Relaxed structures from a DFT study of CO adsorbed on bare cubic TaN(100), distorted

They can include metastable forms and reference structures, such as a clean host or a free molecule. Learned potentials proposed many of the starting structures, and made any amorphous part.

A slab (1 C, 48 N, 1 O and 48 Ta atoms), relaxed in r2SCAN+rVV10 with the first 32 atoms held:
98
Lattice="12.4087 0 0 0 12.4087 0 0 0 22" pbc="T T F"
N 0 0 5
N 3.102 0 5
N 6.204 0 5
N 9.306 0 5
Ta 1.551 1.551 5
Ta 4.653 1.551 5
Ta 7.755 1.551 5
Ta 10.858 1.551 5
N 0 3.102 5
N 3.102 3.102 5
N 6.204 3.102 5
N 9.306 3.102 5
Ta 1.551 4.653 5
Ta 4.653 4.653 5
Ta 7.755 4.653 5
Ta 10.858 4.653 5
N 0 6.204 5
N 3.102 6.204 5
N 6.204 6.204 5
N 9.306 6.204 5
Ta 1.551 7.755 5
Ta 4.653 7.755 5
Ta 7.755 7.755 5
Ta 10.858 7.755 5
N 0 9.306 5
N 3.102 9.306 5
N 6.204 9.306 5
N 9.306 9.306 5
Ta 1.551 10.858 5
Ta 4.653 10.858 5
Ta 7.755 10.858 5
Ta 10.858 10.858 5
Ta 2.903 0.007 7.149
N 10.836 1.348 7.129
N 4.65 1.372 7.1
N 7.827 1.622 7.113
N 1.609 1.757 7.093
Ta 3.325 3.099 7.122
Ta 9.483 3.095 7.106
N 1.581 4.488 7.1
N 7.795 4.488 7.142
N 4.664 4.826 7.123
N 10.832 4.859 7.131
Ta 9.133 6.231 7.106
N 4.615 7.527 7.105
N 10.79 7.681 7.143
N 1.629 7.922 7.115
N 7.772 7.969 7.112
Ta 9.38 9.45 7.139
N 1.605 10.688 7.112
N 7.624 10.71 7.105
N 10.979 10.999 7.148
N 4.637 11.058 7.115
Ta 9.233 12.263 7.135
Ta 0.18 0.008 7.186
Ta 12.326 3.106 7.203
Ta 0.13 6.242 7.179
Ta 2.903 6.196 7.153
Ta 6.336 6.181 7.245
Ta 3.305 9.303 7.157
Ta 6.019 9.292 7.208
Ta 6.299 0.034 7.327
Ta 6.129 3.093 7.262
Ta 12.362 9.298 7.255
Ta 1.419 1.639 9.207
Ta 10.999 1.649 9.223
Ta 10.992 4.533 9.224
Ta 1.409 4.566 9.209
Ta 7.646 7.636 9.2
Ta 4.726 7.777 9.196
Ta 1.422 7.853 9.235
Ta 10.99 7.888 9.245
Ta 1.449 10.758 9.239
Ta 4.768 10.883 9.225
Ta 7.684 10.971 9.231
N 3.075 0.004 9.337
N 9.342 0.009 9.35
Ta 7.73 1.545 9.307
Ta 4.65 1.574 9.301
N 3.021 3.11 9.343
N 9.389 3.092 9.346
Ta 4.716 4.557 9.334
Ta 7.761 4.7 9.335
N 3.084 6.175 9.303
N 9.328 6.222 9.321
Ta 11.004 10.74 9.253
N 3.143 9.303 9.427
N 9.302 9.304 9.363
N 12.373 6.222 9.523
N 12.402 12.392 9.539
N 6.11 6.172 9.614
N 6.257 9.305 9.578
N 6.167 0.05 9.705
N 0.014 3.098 9.929
N 0.021 9.309 9.976
N 5.359 3.023 10.602
C 6.742 2.987 10.612
O 7.38 4.035 11.19

A slab (1 C, 48 N, 1 O and 48 Ta atoms), relaxed in r2SCAN+rVV10 with the first 32 atoms held:
98
Lattice="12.4087 0 0 0 12.4087 0 0 0 22" pbc="T T F"
N 0 0 5
N 3.102 0 5
N 6.204 0 5
N 9.306 0 5
Ta 1.551 1.551 5
Ta 4.653 1.551 5
Ta 7.755 1.551 5
Ta 10.858 1.551 5
N 0 3.102 5
N 3.102 3.102 5
N 6.204 3.102 5
N 9.306 3.102 5
Ta 1.551 4.653 5
Ta 4.653 4.653 5
Ta 7.755 4.653 5
Ta 10.858 4.653 5
N 0 6.204 5
N 3.102 6.204 5
N 6.204 6.204 5
N 9.306 6.204 5
Ta 1.551 7.755 5
Ta 4.653 7.755 5
Ta 7.755 7.755 5
Ta 10.858 7.755 5
N 0 9.306 5
N 3.102 9.306 5
N 6.204 9.306 5
N 9.306 9.306 5
Ta 1.551 10.858 5
Ta 4.653 10.858 5
Ta 7.755 10.858 5
Ta 10.858 10.858 5
Ta 2.908 0.012 7.14
N 10.836 1.349 7.128
N 4.679 1.378 7.098
N 1.58 1.715 7.101
N 7.8 1.701 7.115
Ta 9.482 3.108 7.105
N 1.622 4.444 7.099
N 7.848 4.603 7.088
N 4.656 4.828 7.083
N 10.841 4.858 7.127
Ta 9.245 6.363 7.137
N 4.645 7.549 7.115
N 10.999 7.618 7.149
N 1.605 7.925 7.11
N 7.614 7.89 7.097
Ta 9.376 9.146 7.141
N 7.78 10.628 7.101
N 1.637 10.694 7.115
N 4.61 11.082 7.108
Ta 9.135 12.372 7.116
Ta 6.35 0.007 7.236
Ta 3.344 3.106 7.159
Ta 12.331 3.101 7.204
Ta 0.188 6.192 7.183
Ta 2.91 6.196 7.152
Ta 3.308 9.302 7.159
Ta 6.018 9.317 7.21
N 10.787 10.924 7.15
Ta 0.124 12.367 7.184
Ta 6.134 3.12 7.268
Ta 6.298 6.158 7.337
Ta 12.369 9.32 7.256
Ta 1.404 1.637 9.209
Ta 10.98 1.671 9.221
Ta 1.425 4.562 9.209
Ta 10.996 4.554 9.222
Ta 4.773 7.737 9.227
Ta 7.694 7.652 9.223
Ta 1.456 7.851 9.235
Ta 11.001 10.717 9.249
Ta 1.426 10.761 9.234
Ta 4.758 10.841 9.201
Ta 7.675 10.988 9.186
N 9.269 0.043 9.309
Ta 7.663 1.67 9.311
Ta 4.657 4.616 9.343
Ta 7.742 4.641 9.299
N 3.079 6.197 9.333
Ta 11.01 7.867 9.254
N 3.052 12.407 9.316
Ta 4.616 1.551 9.386
N 3.018 3.103 9.384
N 9.391 3.11 9.352
N 9.346 6.192 9.352
N 3.154 9.312 9.422
N 9.309 9.318 9.364
N 12.406 6.217 9.535
N 12.365 12.391 9.522
N 6.174 0.046 9.585
N 6.271 9.31 9.578
N 6.183 6.155 9.691
N 0.009 3.106 9.932
N 0.029 9.3 9.979
N 7.002 3.204 10.592
C 5.617 3.227 10.676
O 5.029 2.13 11.241

A slab (1 C, 48 N, 1 O and 48 Ta atoms), relaxed in r2SCAN+rVV10 with the first 32 atoms held:
98
Lattice="12.4087 0 0 0 12.4087 0 0 0 22" pbc="T T F"
N 0 0 5
N 3.102 0 5
N 6.204 0 5
N 9.306 0 5
Ta 1.551 1.551 5
Ta 4.653 1.551 5
Ta 7.755 1.551 5
Ta 10.858 1.551 5
N 0 3.102 5
N 3.102 3.102 5
N 6.204 3.102 5
N 9.306 3.102 5
Ta 1.551 4.653 5
Ta 4.653 4.653 5
Ta 7.755 4.653 5
Ta 10.858 4.653 5
N 0 6.204 5
N 3.102 6.204 5
N 6.204 6.204 5
N 9.306 6.204 5
Ta 1.551 7.755 5
Ta 4.653 7.755 5
Ta 7.755 7.755 5
Ta 10.858 7.755 5
N 0 9.306 5
N 3.102 9.306 5
N 6.204 9.306 5
N 9.306 9.306 5
Ta 1.551 10.858 5
Ta 4.653 10.858 5
Ta 7.755 10.858 5
Ta 10.858 10.858 5
Ta 9.138 0.039 7.111
N 10.883 1.374 7.102
N 4.635 1.505 7.084
N 1.622 1.734 7.093
N 7.652 1.745 7.132
Ta 9.384 3.033 7.135
N 7.824 4.653 7.07
N 10.645 4.782 7.136
N 1.546 7.69 7.112
N 11.006 7.651 7.099
N 7.519 7.789 7.143
Ta 3.27 9.12 7.136
N 1.681 10.664 7.111
N 7.754 10.673 7.13
N 4.557 10.946 7.067
N 10.762 10.915 7.109
Ta 2.909 12.398 7.147
Ta 12.36 3.138 7.165
Ta 3.279 3.299 7.168
Ta 6.062 3.276 7.161
N 1.664 4.651 7.165
Ta 0.016 6.008 7.175
Ta 3.278 6.185 7.174
Ta 6.019 6.171 7.185
Ta 9.242 6.39 7.175
Ta 5.986 9.211 7.158
Ta 9.301 9.152 7.174
Ta 12.389 9.339 7.237
Ta 0.152 12.368 7.158
Ta 6.291 12.401 7.198
N 4.646 7.683 7.891
Ta 4.758 1.405 9.191
Ta 7.609 1.41 9.235
Ta 1.402 1.686 9.212
Ta 10.975 1.695 9.226
Ta 10.976 4.536 9.245
Ta 4.707 4.558 9.23
Ta 7.743 4.755 9.152
Ta 7.844 7.671 9.221
Ta 10.982 7.876 9.233
Ta 1.38 7.954 9.235
Ta 10.965 10.713 9.234
Ta 1.396 10.781 9.241
Ta 4.734 10.972 9.179
Ta 7.597 10.961 9.24
N 3.04 0.025 9.348
N 9.263 12.385 9.331
N 3.128 3.049 9.358
N 6.252 3.087 9.438
N 9.274 3.095 9.366
Ta 1.388 4.518 9.363
N 2.959 6.143 9.357
N 9.428 6.177 9.439
N 12.406 6.218 9.414
N 9.289 9.339 9.439
N 3.076 9.369 9.379
N 12.339 0.005 9.464
N 6.23 6.208 9.61
N 6.216 9.317 9.607
Ta 4.883 7.748 9.85
N 12.331 3.051 10.05
N 12.395 9.342 10.024
N 6.19 12.405 9.985
C 2.982 6.148 10.82
O 2.154 5.25 11.278
N 3.807 6.975 11.392

A slab (48 N and 48 Ta atoms), relaxed in r2SCAN+rVV10 with the first 32 atoms held:
96
Lattice="12.4087 0 0 0 12.4087 0 0 0 22" pbc="T T F"
N 0 0 5
N 3.102 0 5
N 6.204 0 5
N 9.306 0 5
Ta 1.551 1.551 5
Ta 4.653 1.551 5
Ta 7.755 1.551 5
Ta 10.858 1.551 5
N 0 3.102 5
N 3.102 3.102 5
N 6.204 3.102 5
N 9.306 3.102 5
Ta 1.551 4.653 5
Ta 4.653 4.653 5
Ta 7.755 4.653 5
Ta 10.858 4.653 5
N 0 6.204 5
N 3.102 6.204 5
N 6.204 6.204 5
N 9.306 6.204 5
Ta 1.551 7.755 5
Ta 4.653 7.755 5
Ta 7.755 7.755 5
Ta 10.858 7.755 5
N 0 9.306 5
N 3.102 9.306 5
N 6.204 9.306 5
N 9.306 9.306 5
Ta 1.551 10.858 5
Ta 4.653 10.858 5
Ta 7.755 10.858 5
Ta 10.858 10.858 5
Ta 9.203 0.127 7.14
N 10.954 1.414 7.108
N 4.638 1.497 7.093
N 7.592 1.721 7.122
N 1.604 1.77 7.1
Ta 9.346 2.97 7.141
N 1.651 4.606 7.102
N 7.844 4.617 7.097
N 10.661 4.761 7.134
N 10.982 7.637 7.113
N 1.605 7.715 7.09
N 4.692 7.707 7.129
N 7.523 7.829 7.069
Ta 3.306 9.308 7.128
Ta 6.031 9.409 7.13
N 1.62 10.688 7.109
N 10.786 10.93 7.121
N 4.533 11.081 7.107
Ta 2.876 0.026 7.16
Ta 12.372 3.156 7.176
Ta 3.302 3.271 7.179
Ta 6.05 3.268 7.167
Ta 0.026 6.063 7.217
Ta 3.274 6.062 7.184
Ta 6.053 6.079 7.16
Ta 9.247 6.372 7.178
Ta 9.323 9.162 7.155
Ta 12.375 9.31 7.239
N 7.847 10.756 7.158
Ta 0.163 12.39 7.178
Ta 6.261 12.395 7.229
Ta 7.641 1.446 9.225
Ta 4.769 1.454 9.211
Ta 1.415 1.656 9.218
Ta 10.977 1.69 9.221
Ta 1.417 4.564 9.232
Ta 10.959 4.561 9.233
Ta 4.68 4.685 9.238
Ta 7.759 4.744 9.152
Ta 7.819 7.664 9.152
Ta 1.443 7.852 9.208
Ta 1.402 10.73 9.238
Ta 10.984 10.708 9.245
Ta 4.78 10.986 9.223
Ta 7.631 10.999 9.241
N 3.058 0.022 9.345
N 3.049 6.218 9.324
Ta 11.007 7.855 9.26
N 3.102 9.342 9.319
N 3.104 3.076 9.379
N 6.243 3.121 9.445
N 9.28 3.1 9.393
N 6.193 6.249 9.43
N 6.231 9.336 9.366
N 9.302 9.323 9.415
N 9.332 12.402 9.355
N 0 6.198 9.52
N 9.408 6.175 9.456
N 12.363 12.397 9.485
Ta 4.662 7.803 9.933
N 6.2 0.029 9.963
N 0.002 3.117 9.951
N 0.011 9.29 10.002
N 4.612 7.829 11.646

A slab (1 C, 48 N, 1 O and 48 Ta atoms), relaxed in r2SCAN+rVV10 with the first 32 atoms held:
98
Lattice="12.4087 0 0 0 12.4087 0 0 0 22" pbc="T T F"
N 0 0 5
N 3.102 0 5
N 6.204 0 5
N 9.306 0 5
Ta 1.551 1.551 5
Ta 4.653 1.551 5
Ta 7.755 1.551 5
Ta 10.858 1.551 5
N 0 3.102 5
N 3.102 3.102 5
N 6.204 3.102 5
N 9.306 3.102 5
Ta 1.551 4.653 5
Ta 4.653 4.653 5
Ta 7.755 4.653 5
Ta 10.858 4.653 5
N 0 6.204 5
N 3.102 6.204 5
N 6.204 6.204 5
N 9.306 6.204 5
Ta 1.551 7.755 5
Ta 4.653 7.755 5
Ta 7.755 7.755 5
Ta 10.858 7.755 5
N 0 9.306 5
N 3.102 9.306 5
N 6.204 9.306 5
N 9.306 9.306 5
Ta 1.551 10.858 5
Ta 4.653 10.858 5
Ta 7.755 10.858 5
Ta 10.858 10.858 5
Ta 2.877 0.008 7.148
Ta 9.144 0.027 7.112
N 10.858 1.367 7.13
N 4.611 1.476 7.092
N 7.731 1.744 7.141
N 1.603 1.759 7.101
Ta 9.432 3.073 7.119
N 1.61 4.569 7.098
N 7.854 4.628 7.103
N 10.73 4.83 7.141
N 4.706 7.627 7.067
N 1.601 7.745 7.109
N 11.001 7.675 7.109
N 7.493 7.789 7.087
N 1.613 10.676 7.102
N 10.793 10.886 7.119
N 4.537 11.069 7.11
Ta 6.279 0.002 7.204
Ta 12.342 3.127 7.182
Ta 6.077 3.221 7.163
Ta 3.304 3.258 7.174
Ta 3.236 6.036 7.172
Ta 6.061 6.019 7.17
Ta 0.07 6.119 7.233
Ta 9.26 6.405 7.162
Ta 9.296 9.131 7.163
Ta 3.29 9.279 7.159
Ta 6.025 9.364 7.197
N 7.79 10.683 7.159
Ta 0.136 12.382 7.183
Ta 12.392 9.305 7.304
Ta 4.778 1.447 9.205
Ta 7.622 1.417 9.235
Ta 1.41 1.658 9.218
Ta 10.992 1.69 9.232
Ta 1.398 4.549 9.228
Ta 10.97 4.545 9.248
Ta 4.671 4.654 9.232
Ta 7.713 4.764 9.17
Ta 7.764 7.686 9.167
Ta 4.702 7.813 9.241
Ta 1.421 10.773 9.236
Ta 10.925 10.75 9.236
Ta 4.767 10.988 9.216
N 3.052 0.035 9.342
N 3.038 6.194 9.293
Ta 1.428 7.818 9.34
Ta 10.967 7.838 9.252
N 3.115 9.388 9.34
Ta 7.589 10.973 9.258
N 9.293 12.392 9.339
N 3.104 3.068 9.376
N 9.304 3.094 9.355
N 9.373 6.178 9.417
N 9.279 9.321 9.421
N 6.257 3.111 9.464
N 6.17 6.232 9.505
N 12.376 6.191 9.534
N 6.228 9.327 9.514
N 12.346 12.397 9.507
N 12.36 9.352 9.858
N 6.184 0.017 9.997
N 12.403 3.108 9.989
N 1.891 7.754 11.528
O 4.294 7.771 11.494
C 3.078 7.761 11.559

A slab (1 C, 48 N, 1 O and 48 Ta atoms), relaxed in r2SCAN+rVV10 with the first 32 atoms held:
98
Lattice="12.4087 0 0 0 12.4087 0 0 0 22" pbc="T T F"
N 0 0 5
N 3.102 0 5
N 6.204 0 5
N 9.306 0 5
Ta 1.551 1.551 5
Ta 4.653 1.551 5
Ta 7.755 1.551 5
Ta 10.858 1.551 5
N 0 3.102 5
N 3.102 3.102 5
N 6.204 3.102 5
N 9.306 3.102 5
Ta 1.551 4.653 5
Ta 4.653 4.653 5
Ta 7.755 4.653 5
Ta 10.858 4.653 5
N 0 6.204 5
N 3.102 6.204 5
N 6.204 6.204 5
N 9.306 6.204 5
Ta 1.551 7.755 5
Ta 4.653 7.755 5
Ta 7.755 7.755 5
Ta 10.858 7.755 5
N 0 9.306 5
N 3.102 9.306 5
N 6.204 9.306 5
N 9.306 9.306 5
Ta 1.551 10.858 5
Ta 4.653 10.858 5
Ta 7.755 10.858 5
Ta 10.858 10.858 5
Ta 9.209 0.13 7.131
N 10.96 1.415 7.111
N 4.629 1.493 7.095
N 7.605 1.723 7.126
N 1.587 1.77 7.1
Ta 9.353 2.974 7.136
N 1.646 4.606 7.104
N 7.845 4.608 7.101
N 10.655 4.764 7.137
N 10.975 7.647 7.11
N 1.609 7.709 7.092
N 4.702 7.673 7.112
N 7.502 7.832 7.079
Ta 3.301 9.308 7.149
N 1.63 10.687 7.105
N 7.833 10.752 7.143
N 10.779 10.921 7.12
N 4.521 11.089 7.102
Ta 2.871 0.031 7.155
Ta 12.363 3.16 7.189
Ta 3.297 3.263 7.174
Ta 6.048 3.256 7.165
Ta 3.267 6.044 7.173
Ta 0.02 6.065 7.196
Ta 6.068 6.06 7.169
Ta 9.238 6.379 7.165
Ta 9.306 9.151 7.161
Ta 12.38 9.313 7.234
Ta 6.024 9.398 7.155
Ta 0.157 12.385 7.173
Ta 6.259 12.406 7.22
Ta 4.769 1.448 9.21
Ta 7.631 1.435 9.226
Ta 1.414 1.646 9.217
Ta 10.97 1.681 9.217
Ta 1.406 4.553 9.232
Ta 10.96 4.55 9.234
Ta 4.665 4.665 9.236
Ta 7.723 4.763 9.169
Ta 7.803 7.682 9.159
Ta 1.416 7.858 9.208
Ta 11 7.858 9.247
Ta 1.398 10.717 9.241
Ta 10.983 10.703 9.241
Ta 4.775 10.997 9.214
Ta 7.616 10.996 9.238
N 3.055 0.021 9.344
N 3.031 6.221 9.32
N 3.099 9.336 9.339
N 9.319 12.395 9.346
N 3.104 3.077 9.383
N 9.277 3.104 9.377
N 9.387 6.174 9.434
Ta 4.725 7.756 9.382
N 6.239 9.336 9.419
N 9.297 9.317 9.415
N 6.242 3.115 9.45
N 6.21 6.219 9.498
N 12.401 6.193 9.506
N 12.362 12.388 9.482
N 12.405 3.107 9.947
N 6.193 0.023 9.975
N 0.004 9.288 10.013
N 4.609 7.804 11.407
C 4.378 8.017 12.563
O 4.16 8.213 13.703

A slab (1 C, 48 N, 1 O and 48 Ta atoms), relaxed in r2SCAN+rVV10 with the first 32 atoms held:
98
Lattice="12.4087 0 0 0 12.4087 0 0 0 22" pbc="T T F"
N 0 0 5
N 3.102 0 5
N 6.204 0 5
N 9.306 0 5
Ta 1.551 1.551 5
Ta 4.653 1.551 5
Ta 7.755 1.551 5
Ta 10.858 1.551 5
N 0 3.102 5
N 3.102 3.102 5
N 6.204 3.102 5
N 9.306 3.102 5
Ta 1.551 4.653 5
Ta 4.653 4.653 5
Ta 7.755 4.653 5
Ta 10.858 4.653 5
N 0 6.204 5
N 3.102 6.204 5
N 6.204 6.204 5
N 9.306 6.204 5
Ta 1.551 7.755 5
Ta 4.653 7.755 5
Ta 7.755 7.755 5
Ta 10.858 7.755 5
N 0 9.306 5
N 3.102 9.306 5
N 6.204 9.306 5
N 9.306 9.306 5
Ta 1.551 10.858 5
Ta 4.653 10.858 5
Ta 7.755 10.858 5
Ta 10.858 10.858 5
Ta 9.209 0.129 7.131
N 10.96 1.415 7.111
N 4.629 1.493 7.095
N 7.605 1.723 7.126
N 1.588 1.769 7.1
Ta 9.353 2.974 7.136
N 1.646 4.606 7.104
N 7.845 4.608 7.101
N 10.656 4.764 7.137
N 10.975 7.647 7.111
N 1.61 7.708 7.092
N 4.702 7.673 7.112
N 7.502 7.832 7.078
Ta 3.302 9.308 7.149
N 1.63 10.687 7.105
N 7.834 10.752 7.143
N 10.78 10.921 7.12
N 4.521 11.089 7.102
Ta 2.871 0.03 7.155
Ta 12.364 3.159 7.189
Ta 3.297 3.263 7.174
Ta 6.048 3.256 7.165
Ta 3.267 6.043 7.173
Ta 0.02 6.065 7.196
Ta 6.067 6.059 7.169
Ta 9.238 6.378 7.165
Ta 9.306 9.151 7.161
Ta 12.38 9.312 7.234
Ta 6.025 9.398 7.155
Ta 0.158 12.385 7.173
Ta 6.26 12.406 7.22
Ta 4.769 1.448 9.211
Ta 7.631 1.435 9.227
Ta 1.414 1.645 9.217
Ta 10.971 1.681 9.218
Ta 1.406 4.552 9.232
Ta 10.96 4.55 9.235
Ta 4.666 4.664 9.236
Ta 7.724 4.761 9.169
Ta 7.804 7.682 9.159
Ta 1.417 7.857 9.209
Ta 11.001 7.858 9.247
Ta 1.399 10.717 9.241
Ta 10.983 10.703 9.241
Ta 4.775 10.996 9.214
Ta 7.616 10.995 9.238
N 3.056 0.02 9.344
N 3.032 6.22 9.32
N 3.1 9.335 9.341
N 9.319 12.395 9.346
N 3.104 3.076 9.383
N 9.278 3.104 9.377
N 9.389 6.174 9.434
Ta 4.725 7.756 9.383
N 6.24 9.336 9.419
N 9.298 9.316 9.415
N 6.243 3.115 9.451
N 6.212 6.218 9.495
N 12.402 6.192 9.506
N 12.363 12.387 9.482
N 12.406 3.107 9.948
N 6.193 0.022 9.975
N 0.004 9.288 10.014
N 4.621 7.791 11.406
C 4.494 7.837 12.596
O 4.374 7.879 13.767

A slab (1 C, 48 N, 1 O and 48 Ta atoms), relaxed in r2SCAN+rVV10 with the first 32 atoms held:
98
Lattice="12.4087 0 0 0 12.4087 0 0 0 22" pbc="T T F"
N 0 0 5
N 3.102 0 5
N 6.204 0 5
N 9.306 0 5
Ta 1.551 1.551 5
Ta 4.653 1.551 5
Ta 7.755 1.551 5
Ta 10.858 1.551 5
N 0 3.102 5
N 3.102 3.102 5
N 6.204 3.102 5
N 9.306 3.102 5
Ta 1.551 4.653 5
Ta 4.653 4.653 5
Ta 7.755 4.653 5
Ta 10.858 4.653 5
N 0 6.204 5
N 3.102 6.204 5
N 6.204 6.204 5
N 9.306 6.204 5
Ta 1.551 7.755 5
Ta 4.653 7.755 5
Ta 7.755 7.755 5
Ta 10.858 7.755 5
N 0 9.306 5
N 3.102 9.306 5
N 6.204 9.306 5
N 9.306 9.306 5
Ta 1.551 10.858 5
Ta 4.653 10.858 5
Ta 7.755 10.858 5
Ta 10.858 10.858 5
Ta 9.209 0.129 7.131
N 10.96 1.415 7.111
N 4.63 1.493 7.095
N 7.605 1.723 7.126
N 1.587 1.769 7.1
Ta 9.353 2.974 7.136
N 1.646 4.606 7.104
N 7.845 4.608 7.101
N 10.656 4.764 7.137
N 10.975 7.647 7.11
N 1.61 7.709 7.092
N 4.702 7.673 7.112
N 7.502 7.832 7.078
Ta 3.302 9.308 7.149
N 1.63 10.687 7.105
N 7.834 10.752 7.143
N 10.779 10.921 7.12
N 4.521 11.089 7.102
Ta 2.871 0.03 7.155
Ta 12.364 3.159 7.189
Ta 3.297 3.263 7.174
Ta 6.048 3.256 7.165
Ta 3.267 6.043 7.173
Ta 0.02 6.065 7.196
Ta 6.068 6.059 7.169
Ta 9.238 6.379 7.165
Ta 9.306 9.151 7.161
Ta 12.38 9.313 7.234
Ta 6.024 9.398 7.155
Ta 0.158 12.385 7.173
Ta 6.259 12.406 7.22
Ta 4.769 1.448 9.21
Ta 7.632 1.435 9.226
Ta 1.414 1.645 9.217
Ta 10.97 1.681 9.217
Ta 1.406 4.553 9.232
Ta 10.96 4.55 9.234
Ta 4.665 4.664 9.236
Ta 7.724 4.761 9.169
Ta 7.804 7.682 9.159
Ta 1.417 7.857 9.209
Ta 11.001 7.858 9.247
Ta 1.399 10.717 9.241
Ta 10.983 10.703 9.241
Ta 4.775 10.996 9.214
Ta 7.617 10.995 9.238
N 3.056 0.02 9.344
N 3.031 6.221 9.32
N 3.1 9.335 9.34
N 9.319 12.395 9.346
N 3.104 3.076 9.383
N 9.277 3.104 9.377
N 9.388 6.174 9.434
Ta 4.725 7.755 9.383
N 6.239 9.336 9.419
N 9.297 9.316 9.415
N 6.243 3.115 9.451
N 6.211 6.218 9.496
N 12.402 6.192 9.506
N 12.363 12.387 9.482
N 12.405 3.107 9.947
N 6.194 0.022 9.974
N 0.004 9.288 10.014
N 4.618 7.793 11.407
C 4.473 7.873 12.593
O 4.336 7.947 13.76

A slab (1 C, 48 N, 1 O and 48 Ta atoms), relaxed in r2SCAN+rVV10 with the first 32 atoms held:
98
Lattice="12.4087 0 0 0 12.4087 0 0 0 22" pbc="T T F"
N 0 0 5
N 3.102 0 5
N 6.204 0 5
N 9.306 0 5
Ta 1.551 1.551 5
Ta 4.653 1.551 5
Ta 7.755 1.551 5
Ta 10.858 1.551 5
N 0 3.102 5
N 3.102 3.102 5
N 6.204 3.102 5
N 9.306 3.102 5
Ta 1.551 4.653 5
Ta 4.653 4.653 5
Ta 7.755 4.653 5
Ta 10.858 4.653 5
N 0 6.204 5
N 3.102 6.204 5
N 6.204 6.204 5
N 9.306 6.204 5
Ta 1.551 7.755 5
Ta 4.653 7.755 5
Ta 7.755 7.755 5
Ta 10.858 7.755 5
N 0 9.306 5
N 3.102 9.306 5
N 6.204 9.306 5
N 9.306 9.306 5
Ta 1.551 10.858 5
Ta 4.653 10.858 5
Ta 7.755 10.858 5
Ta 10.858 10.858 5
Ta 9.198 0.118 7.125
N 10.947 1.402 7.114
N 4.627 1.49 7.095
N 7.622 1.732 7.131
N 1.591 1.76 7.102
Ta 9.364 2.99 7.133
N 1.636 4.595 7.104
N 7.848 4.615 7.105
N 10.672 4.771 7.135
N 1.598 7.726 7.11
N 4.707 7.658 7.09
N 10.984 7.657 7.113
N 7.505 7.816 7.081
N 1.632 10.679 7.105
N 7.83 10.742 7.145
N 10.775 10.917 7.11
N 4.53 11.082 7.106
Ta 2.875 0.021 7.153
Ta 6.265 0 7.217
Ta 12.359 3.146 7.19
Ta 3.298 3.26 7.173
Ta 6.053 3.25 7.165
Ta 3.256 6.036 7.171
Ta 6.067 6.048 7.17
Ta 0.031 6.08 7.208
Ta 9.249 6.388 7.162
Ta 9.307 9.145 7.16
Ta 3.303 9.301 7.152
Ta 6.034 9.388 7.177
Ta 0.154 12.377 7.174
Ta 12.389 9.308 7.251
Ta 4.77 1.448 9.209
Ta 7.628 1.432 9.23
Ta 1.409 1.65 9.22
Ta 10.972 1.683 9.22
Ta 1.398 4.542 9.23
Ta 10.961 4.546 9.237
Ta 4.662 4.662 9.233
Ta 7.713 4.767 9.173
Ta 7.787 7.683 9.163
Ta 1.395 10.722 9.245
Ta 10.969 10.717 9.238
Ta 4.774 10.997 9.217
Ta 7.608 10.991 9.247
N 3.056 0.027 9.337
N 3.03 6.201 9.287
Ta 1.424 7.84 9.284
Ta 4.746 7.782 9.301
Ta 11.006 7.866 9.258
N 3.108 9.364 9.324
N 9.309 12.399 9.342
N 3.103 3.075 9.382
N 9.281 3.103 9.37
N 9.38 6.175 9.419
N 9.297 9.317 9.412
N 6.245 3.116 9.457
N 6.194 6.222 9.51
N 12.393 6.188 9.51
N 6.238 9.338 9.474
N 12.359 12.392 9.485
N 6.191 0.024 9.984
N 12.398 3.103 9.967
N 12.37 9.336 10.009
O 2.002 7.752 11.543
N 4.402 7.752 11.488
C 3.212 7.748 11.556

A slab (48 N and 48 Ta atoms), relaxed in r2SCAN+rVV10 with the first 32 atoms held:
96
Lattice="12.4087 0 0 0 12.4087 0 0 0 22" pbc="T T F"
N 0 0 5
N 3.102 0 5
N 6.204 0 5
N 9.306 0 5
Ta 1.551 1.551 5
Ta 4.653 1.551 5
Ta 7.755 1.551 5
Ta 10.858 1.551 5
N 0 3.102 5
N 3.102 3.102 5
N 6.204 3.102 5
N 9.306 3.102 5
Ta 1.551 4.653 5
Ta 4.653 4.653 5
Ta 7.755 4.653 5
Ta 10.858 4.653 5
N 0 6.204 5
N 3.102 6.204 5
N 6.204 6.204 5
N 9.306 6.204 5
Ta 1.551 7.755 5
Ta 4.653 7.755 5
Ta 7.755 7.755 5
Ta 10.858 7.755 5
N 0 9.306 5
N 3.102 9.306 5
N 6.204 9.306 5
N 9.306 9.306 5
Ta 1.551 10.858 5
Ta 4.653 10.858 5
Ta 7.755 10.858 5
Ta 10.858 10.858 5
N 1.563 7.72 7.014
Ta 9.183 0.152 7.126
N 10.975 1.41 7.122
N 4.619 1.482 7.096
N 1.571 1.755 7.1
N 7.588 1.758 7.117
Ta 9.371 2.985 7.144
N 1.662 4.584 7.11
N 7.86 4.609 7.094
Ta 0.031 6.013 7.134
N 11.037 7.6 7.096
N 4.725 7.663 7.102
N 7.531 7.851 7.101
Ta 3.289 9.295 7.135
N 1.636 10.623 7.099
N 7.849 10.737 7.145
N 10.714 10.992 7.106
N 4.518 11.079 7.119
Ta 2.883 0.02 7.168
Ta 12.36 3.163 7.192
Ta 3.296 3.255 7.178
Ta 6.051 3.267 7.163
N 10.64 4.766 7.156
Ta 3.255 6.046 7.182
Ta 6.098 6.055 7.168
Ta 9.238 6.366 7.184
Ta 9.335 9.183 7.161
Ta 12.312 9.345 7.194
Ta 6.052 9.407 7.179
Ta 0.125 12.366 7.19
Ta 6.248 12.404 7.192
Ta 4.751 1.44 9.212
Ta 7.615 1.435 9.219
Ta 1.419 1.603 9.221
Ta 10.947 1.646 9.22
Ta 1.408 4.547 9.226
Ta 10.944 4.532 9.221
Ta 4.66 4.661 9.235
Ta 7.722 4.785 9.181
Ta 7.813 7.703 9.18
Ta 4.722 7.796 9.19
Ta 10.86 7.801 9.189
Ta 10.924 10.76 9.166
Ta 1.443 10.857 9.193
Ta 4.769 10.968 9.22
Ta 7.613 10.986 9.243
N 3.09 6.197 9.34
N 3.132 9.32 9.324
N 3.049 0.006 9.406
N 9.305 0 9.364
N 3.102 3.063 9.383
N 6.235 3.113 9.445
N 9.262 3.094 9.379
N 12.401 6.189 9.373
N 9.26 9.361 9.449
N 9.381 6.161 9.492
N 0.052 9.237 9.467
N 6.229 9.317 9.503
N 6.188 6.255 9.553
N 12.335 12.391 9.554
N 12.402 3.088 9.909
N 6.181 0.016 9.971
Ta 1.592 7.72 9.957
N 1.652 7.681 11.67
